Relaxed structures: Mn2Ga2Si

The outermost plane of Ga on both faces of a (0001) film of Mn2Ga2Si was replaced by Al, In or Pb. The film has 10 atoms in its cell. They relaxed, at the in-plane lattice that an earlier step gave it.

A (0001) film of Mn2Ga2Si, about 10 Å thick (on the ordered crystal's own axes), spin-polarized, relaxed in PBEsol (our DFT code):
10
Lattice="3.9962 0 0 -1.9981 3.4608 0 0 0 21.7716" pbc="T T F"
Ga 0 2.307 6.475
Mn 1.998 1.154 7.773
Si 0 0 7.944
Mn 0 2.307 8.993
Ga 1.998 1.154 10.239
Ga 0 2.307 11.532
Mn 1.998 1.154 12.779
Si 0 0 13.827
Mn 0 2.307 13.998
Ga 1.998 1.154 15.296

A (0001) film of Mn2Ga2Si, about 10 Å thick (on the ordered crystal's own axes), spin-polarized, relaxed in r2SCAN (VASP):
10
Lattice="3.9962 0 0 -1.9981 3.4608 0 0 0 21.7716" pbc="T T F"
Ga 0 2.307 6.398
Mn 1.998 1.154 7.649
Si 0 0 7.846
Mn 0 2.307 8.982
Ga 1.998 1.154 10.222
Ga 0 2.307 11.55
Mn 1.998 1.154 12.79
Si 0 0 13.926
Mn 0 2.307 14.123
Ga 1.998 1.154 15.373

A (0001) film of Mn2Ga2Si, about 10 Å thick (on the ordered crystal's own axes), with Al for the outermost Ga, spin-polarized, relaxed in PBEsol (our DFT code):
10
Lattice="3.9962 0 0 -1.9981 3.4608 0 0 0 21.8215" pbc="T T F"
Al 0 2.307 6.542
Mn 1.998 1.154 7.808
Si 0 0 7.851
Mn 0 2.307 9.015
Ga 1.998 1.154 10.263
Ga 0 2.307 11.559
Mn 1.998 1.154 12.807
Si 0 0 13.97
Mn 0 2.307 14.014
Al 1.998 1.154 15.279

A (0001) film of Mn2Ga2Si, about 10 Å thick (on the ordered crystal's own axes), with Al for the outermost Ga, spin-polarized, relaxed in r2SCAN (VASP) (doubtful):
10
Lattice="3.9962 0 0 -1.9981 3.4608 0 0 0 21.8215" pbc="T T F"
Al 0 2.307 6.467
Mn 1.998 1.154 7.674
Si 0 0 7.79
Mn 0 2.307 9.001
Ga 1.998 1.154 10.235
Ga 0 2.307 11.586
Mn 1.998 1.154 12.82
Si 0 0 14.031
Mn 0 2.307 14.147
Al 1.998 1.154 15.354

A (0001) film of Mn2Ga2Si, about 10 Å thick (on the ordered crystal's own axes), with In for the outermost Ga, spin-polarized, relaxed in PBEsol (our DFT code):
10
Lattice="3.9962 0 0 -1.9981 3.4608 0 0 0 21.8215" pbc="T T F"
In 0 2.307 6.169
Mn 1.998 1.154 7.884
Si 0 0 8.297
Mn 0 2.307 8.976
Ga 1.998 1.154 10.326
Ga 0 2.307 11.496
Mn 1.998 1.154 12.845
Si 0 0 13.524
Mn 0 2.307 13.938
In 1.998 1.154 15.652

A (0001) film of Mn2Ga2Si, about 10 Å thick (on the ordered crystal's own axes), with In for the outermost Ga, spin-polarized, relaxed in r2SCAN (VASP) (doubtful):
10
Lattice="3.9962 0 0 -1.9981 3.4608 0 0 0 21.8215" pbc="T T F"
In 0 2.307 5.843
Mn 1.998 1.154 7.647
Si 0 0 8.162
Mn 0 2.307 8.992
Ga 1.998 1.154 10.263
Ga 0 2.307 11.559
Mn 1.998 1.154 12.83
Si 0 0 13.659
Mn 0 2.307 14.175
In 1.998 1.154 15.978

A (0001) film of Mn2Ga2Si, about 10 Å thick (on the ordered crystal's own axes), with Pb for the outermost Ga, spin-polarized, relaxed in PBEsol (our DFT code):
10
Lattice="3.9962 0 0 -1.9981 3.4608 0 0 0 21.8215" pbc="T T F"
Pb 0 2.307 5.99
Mn 1.998 1.154 7.982
Si 0 0 8.054
Mn 0 2.307 8.966
Ga 1.998 1.154 10.337
Ga 0 2.307 11.485
Mn 1.998 1.154 12.855
Si 0 0 13.767
Mn 0 2.307 13.84
Pb 1.998 1.154 15.831

A (0001) film of Mn2Ga2Si, about 10 Å thick (on the ordered crystal's own axes), with Pb for the outermost Ga, spin-polarized, relaxed in r2SCAN (VASP) (doubtful):
10
Lattice="3.9962 0 0 -1.9981 3.4608 0 0 0 21.8215" pbc="T T F"
Pb 0 2.307 5.787
Mn 1.998 1.154 7.651
Si 0 0 8.074
Mn 0 2.307 8.988
Ga 1.998 1.154 10.257
Ga 0 2.307 11.565
Mn 1.998 1.154 12.833
Si 0 0 13.748
Mn 0 2.307 14.17
Pb 1.998 1.154 16.034
